Relaxed structures: amorphous Sn43In33Ga24 oxide

A learned potential made each cell by melting and quenching, and DFT then relaxed it at 0 K.

A cell of the glass, with its volume free (Ga9In13O65Sn16), relaxed in r2SCAN+rVV10:
103
Lattice="10.8676 0 0 0 10.8676 0 0 0 10.8676" pbc="T T T"
Sn 0.599 0.081 0.065
O 9.392 0.167 0.199
O 9.205 4.648 0.179
O 3.389 2.499 0.55
O 6.038 4.18 0.719
O 1.103 4.366 0.729
Ga 10.678 5.841 0.664
O 4.225 7.578 0.827
O 1.228 9.125 0.864
Sn 7.573 0.912 1.009
O 5.604 1.381 1.185
Sn 7.634 5.406 1.16
O 3.94 10.193 1.29
In 2.981 5.959 1.546
Ga 8.738 8.4 1.489
O 6.848 8.247 1.584
O 9.208 6.634 1.696
O 8.803 2.369 1.793
In 0.126 2.679 1.788
O 1.057 6.586 1.864
O 1.03 0.845 1.964
Sn 4.939 3.095 2.051
In 5.014 8.599 2.623
O 9.865 9.335 2.59
O 4.186 4.837 2.818
O 7.381 10.77 2.814
In 2.827 0.272 2.876
In 0.921 8.352 2.951
O 10.391 4.083 3.107
O 7.291 5.149 3.059
O 3.721 2.064 3.392
O 3.147 7.52 3.365
O 6.304 2.646 3.611
In 8.349 3.293 3.715
O 5.696 7.184 4.044
O 4.574 10.164 4.011
O 1.845 9.816 4.105
Sn 8.894 10.271 4.089
In 5.968 0.78 4.449
Sn 0.418 5.098 4.507
Ga 7.448 6.448 4.461
O 0.144 7.028 4.495
O 9.142 1.433 4.571
Sn 4.024 6.139 4.582
O 2.383 4.849 4.727
O 8.389 8.103 4.781
O 8.719 5.002 5.067
In 3.698 3.122 5.176
In 3.286 9.109 5.439
O 10.343 9.751 5.405
O 7.457 10.617 5.564
O 4.996 4.678 5.664
O 0.035 3.758 5.911
Ga 10.035 7.856 5.914
O 2.303 2.061 6.182
O 5.011 1.613 6.335
O 6.906 6.678 6.291
O 3.397 7.152 6.269
Ga 8.842 1.199 6.437
In 7.027 8.808 6.612
O 7.864 2.795 6.76
O 4.961 9.196 6.812
Sn 9.199 4.386 6.921
O 0.88 8.15 6.921
O 10.649 1.137 7.043
O 10.16 6.217 7.119
O 2.456 10.293 7.084
Sn 0.434 10.11 7.194
Ga 0.89 2.756 7.292
Sn 6.037 5.24 7.302
O 9.187 8.727 7.515
Sn 3.466 1.054 7.593
O 8.034 0.443 8
Ga 4.155 7.934 7.987
Sn 1.116 6.571 8.213
In 6.517 1.952 8.336
O 10.274 3.465 8.336
O 1.809 4.71 8.317
O 7.88 5.133 8.271
O 5.475 3.812 8.602
O 5.007 6.378 8.55
O 2.162 2.197 8.658
O 7.121 8.389 8.704
In 8.798 6.947 8.88
O 4.79 1.024 9.086
O 2.53 7.74 9.055
O 10.79 10.132 9.142
Sn 8.681 9.993 9.349
O 4.616 9.066 9.543
O 10.733 6.555 9.78
In 9.368 2.859 10.029
Sn 2.191 3.595 10.088
Ga 5.266 5.078 10.051
O 2.505 10.846 10.108
O 7.525 2.118 10.17
O 6.721 6.357 10.497
Sn 6.212 8.373 10.498
O 8.868 8.358 10.521
O 0.38 2.116 10.583
O 3.506 5.075 10.587
O 6.954 10.304 10.566
Sn 2.965 8.917 10.708
Ga 4.162 0.843 10.86

A cell of the glass, with its volume free (Ga9In13O65Sn16), relaxed in r2SCAN+rVV10:
103
Lattice="10.8567 0 0 0 10.8567 0 0 0 10.8567" pbc="T T T"
In 0.007 2.35 0.051
Sn 1.981 10.707 0.315
Sn 2.921 5.61 0.38
O 10.694 7.669 0.389
O 2.027 1.888 0.631
Sn 4.019 2.469 0.558
O 6.186 8.629 0.577
Sn 10.095 5.743 0.754
O 3.872 9.88 0.806
O 9.016 10.033 0.925
O 4.927 6.393 1.297
Sn 8.027 3.253 1.366
O 8.089 5.296 1.438
O 6.487 0.15 1.493
O 10.126 3.656 1.496
O 6.039 3.238 1.6
O 3.482 4.156 1.603
O 2.457 7.088 1.678
Ga 7.481 9.462 1.919
Sn 4.578 8.328 1.983
Sn 10.356 8.913 1.968
O 1.104 10.03 1.959
O 8.621 7.849 2.184
O 4.103 1.499 2.274
O 10.4 5.93 2.751
Sn 5.942 1.423 2.937
In 5.044 4.658 2.882
O 7.987 1.979 2.952
O 6.209 8.818 3.252
O 0.062 1.918 3.381
Sn 8.375 6.222 3.352
O 1.703 4.73 3.549
Sn 10.723 3.944 3.571
Sn 2.063 6.734 3.614
O 8.504 10.129 3.584
O 0.472 8.122 3.695
O 6.432 5.964 3.785
O 3.578 8.182 3.767
Ga 9.262 0.969 3.992
O 8.854 4.427 4.229
O 5.753 3.068 4.41
O 3.947 5.56 4.523
O 5.493 0.383 4.608
O 2.352 10.561 4.701
Ga 7.486 8.999 4.793
Ga 0.944 9.432 4.888
O 10.616 0.025 5.043
Sn 1.327 1.451 5.014
O 3.048 2.464 4.955
O 8.613 7.409 4.994
In 4.218 9.618 5.205
O 0.483 3.41 5.527
O 8.953 1.878 5.596
Sn 5.546 6.344 5.583
O 1.56 6.486 5.599
In 7.527 3.362 5.667
In 2.45 4.403 5.675
Sn 4.762 1.863 5.916
O 5.875 8.302 5.901
In 10.39 6.97 6.153
O 7.934 9.802 6.421
O 6.965 5.251 6.464
O 0.283 8.835 6.509
O 4.161 0.188 6.85
O 3.091 8.656 6.891
O 6.416 2.016 6.964
In 9.837 10.379 7.041
O 1.104 1.329 7.06
In 10.118 2.607 7.246
O 9.783 5.372 7.241
O 4.426 5.934 7.186
O 3.977 3.234 7.269
O 1.902 4.751 7.738
In 2.608 6.836 7.704
O 8.283 3.435 7.947
In 6.804 9.16 7.99
Sn 7.959 5.378 8.289
Sn 3.292 10.008 8.324
O 9.23 0.97 8.363
In 2.292 2.548 8.436
Ga 4.603 4.567 8.495
O 0.674 6.952 8.456
O 7.232 7.251 8.727
Ga 0.27 5.119 8.778
In 7.191 1.844 8.912
O 9.651 9.212 8.893
O 0.308 3.194 9.018
O 5.012 9.344 9.108
O 2.855 0.741 9.401
O 6.23 4.854 9.387
Ga 0.252 8.347 9.54
O 7.267 10.593 9.549
O 3.758 6.461 9.624
O 1.913 9.177 9.683
O 9.415 5.385 9.779
O 3.514 3.779 9.868
Ga 9.173 10.682 10.015
O 5.36 1.492 10.197
In 5.825 6.884 10.254
O 0.106 0.37 10.42
O 8.553 2.204 10.651
O 1.019 5.169 10.718
Ga 5.628 10.469 10.7

A cell of the glass, with its volume free (Ga8In12O62Sn16), relaxed in r2SCAN+rVV10:
98
Lattice="10.7973 0 0 0 10.7973 0 0 0 10.7973" pbc="T T T"
Sn 1.011 0.229 0.035
O 5.288 9.049 0.085
O 3.073 10.426 0.183
Ga 8.969 2.175 0.434
O 6.102 6.521 0.423
Ga 6.719 10.378 0.44
O 8.404 5.112 0.547
O 10.628 6.937 0.568
O 2.685 7.93 0.791
O 7.648 1.073 1.169
Sn 10.334 4.992 1.25
O 1.466 1.72 1.319
O 4.282 1.844 1.342
O 6.327 3.738 1.597
Ga 6.905 5.453 1.703
In 2.792 3.398 1.779
O 0.479 10.122 1.845
O 3.882 5.237 1.856
In 4.031 9.262 1.862
O 9.662 3.056 2.014
Ga 2.464 6.488 2.108
O 8.389 8.948 2.112
Sn 6.086 1.924 2.241
O 1.314 4.904 2.194
In 10.291 8.226 2.185
O 5.877 10.42 2.276
O 9.538 6.154 2.771
Sn 1.556 0.618 2.987
O 1.204 7.558 3.212
O 3.821 7.579 3.344
O 6.897 6.11 3.459
Sn 7.527 9.945 3.506
O 2.929 10.074 3.462
O 7.716 1.167 3.682
O 2.464 2.287 3.652
Sn 9.666 2.626 4.001
O 0.04 1.009 4.205
O 5.388 2.167 4.189
O 7.911 3.675 4.28
Sn 8.671 5.517 4.388
In 5.386 7.001 4.579
Sn 2.315 8.414 4.649
O 10.491 4.328 4.846
O 6.393 8.86 4.769
Ga 3.697 2.025 4.986
O 8.935 9.745 4.993
Sn 7.046 2.06 5.41
O 3.447 3.668 5.745
O 1.138 9.654 5.693
Ga 10.331 10.693 5.703
O 9.082 1.874 5.826
O 2.088 6.663 5.82
In 1.585 4.588 5.935
O 8.495 6.706 5.897
O 3.505 0.541 6.014
O 3.891 8.588 6.041
O 5.048 6.09 6.391
In 7.763 8.705 6.424
O 6.292 0.516 6.527
Ga 4.893 10.086 6.763
O 6.683 3.169 7.013
In 4.782 4.126 7.338
O 0.006 0.48 7.404
Sn 3.466 7.016 7.354
In 2.051 10.757 7.456
O 0.865 3.405 7.557
O 9.461 8.604 7.599
In 9.557 6.482 7.69
In 9.782 2.429 7.815
O 6.207 8.87 7.751
O 2.965 5.119 7.94
O 9.015 4.42 7.997
O 8.335 0.846 8.129
O 4.609 2.225 8.35
O 3.962 10.335 8.384
Sn 6.548 1.615 8.456
O 2.324 8.339 8.534
O 0.525 6.179 8.598
O 7.814 6.626 8.881
In 9.395 10.092 9.027
O 4.528 7.274 9.146
O 5.708 4.637 9.2
O 1.939 1.162 9.254
Sn 1.495 4.331 9.251
Sn 7.68 4.708 9.488
Sn 6.468 7.866 9.614
Ga 3.739 9.054 9.721
O 7.835 2.753 9.814
Sn 1.206 7.483 10.031
O 0.345 9.328 9.962
O 5.766 0.741 10.085
Sn 3.819 1.489 10.08
O 7.8 9.307 10.181
O 10.019 0.98 10.295
O 3.067 3.425 10.349
O 10.719 3.84 10.422
O 2.244 5.793 10.448
In 4.345 5.438 10.582

A cell of the glass, with its volume free (Ga9In13O65Sn16), relaxed in r2SCAN+rVV10:
103
Lattice="10.8809 0 0 0 10.8809 0 0 0 10.8809" pbc="T T T"
O 8.307 6.955 0.131
In 6.839 8.623 0.064
Ga 2.28 4.36 0.237
Sn 7.954 0.875 0.442
O 0.918 3.03 0.38
Sn 0.964 9.454 0.449
O 8.947 2.612 0.591
In 3.954 10.574 0.609
O 4.2 6.779 0.93
Ga 10.06 6.782 0.874
O 3.925 3.808 1
O 6.14 10.545 1.012
O 6.773 4.684 1.281
O 10.766 0.01 1.516
O 1.664 5.388 1.651
O 0.487 7.863 1.711
O 2.585 9.375 1.833
O 3.023 1.133 1.918
Sn 0.909 1.767 1.927
O 6.422 7.89 1.937
Sn 8.472 3.923 2.041
O 5.757 2.017 2.219
O 9.658 5.534 2.241
Sn 5.589 6.009 2.233
In 2.465 7.169 2.315
O 8.217 0.481 2.477
Sn 4.025 2.824 2.772
O 10.258 2.845 2.81
Sn 6.27 0.259 3.027
O 2.028 3.122 3.216
In 0.483 4.629 3.211
O 9.244 8.469 3.218
O 4.608 4.635 3.395
Ga 7.52 7.961 3.408
O 4.556 10.221 3.365
Ga 2.726 10.576 3.408
O 4.129 7.05 3.603
In 10.021 10.531 3.583
O 1.14 0.687 3.718
O 7.985 3.718 3.95
O 7.016 6.277 3.877
O 1.127 6.555 4.152
Ga 10.395 7.564 4.369
O 6.787 9.417 4.353
O 3.769 1.844 4.609
O 6.519 1.246 4.861
Ga 8.167 2.222 4.911
In 4.654 8.674 4.858
Ga 4.498 5.558 5.05
O 2.742 9.52 5.026
O 10.851 9.199 5.115
O 9.215 0.776 5.212
Sn 1.866 2.284 5.271
O 0.593 3.844 5.305
O 9.798 6.137 5.425
In 7.717 5.147 5.565
O 5.696 4.296 5.785
O 5.301 7.021 5.888
O 2.974 5.217 6.066
Sn 0.953 5.735 6.085
In 7.112 10.513 6.127
In 5.028 2.431 6.24
O 1.041 0.769 6.271
O 8.121 3.081 6.574
Sn 1.4 9.588 6.558
O 5.574 9.223 7.004
O 3.032 2.537 7.056
O 1.499 7.598 7.124
In 10.085 0.96 7.289
O 8.611 10.206 7.348
O 7.376 6.017 7.42
O 6.02 0.975 7.502
Ga 5.986 7.284 7.592
O 2.932 10.548 7.77
O 0.909 5.112 7.944
In 3.383 4.675 8.075
O 9.849 7.276 8.145
O 0.165 10.044 8.148
Sn 7.342 2.729 8.425
Sn 4.816 10.398 8.418
O 0.525 2.206 8.466
O 5.481 3.57 8.452
O 4.647 6.534 8.624
Sn 2.279 1.392 8.831
Sn 9.312 9.146 8.813
O 8.941 1.625 8.925
O 7.292 8.067 8.909
Sn 0.86 6.852 9.049
Sn 8.453 6.2 9.13
O 8.454 4.237 9.24
O 2.942 3.208 9.579
O 4.229 0.926 9.732
In 10.268 3.313 9.815
O 2.532 5.725 9.824
O 2.125 8.203 10.039
O 4.807 9.083 10.021
Ga 3.766 7.256 10.081
O 6.684 1.88 10.186
O 10.524 5.651 10.268
O 10.469 8.416 10.308
In 4.951 2.898 10.402
O 8.355 10.06 10.41
O 1.892 0.174 10.505
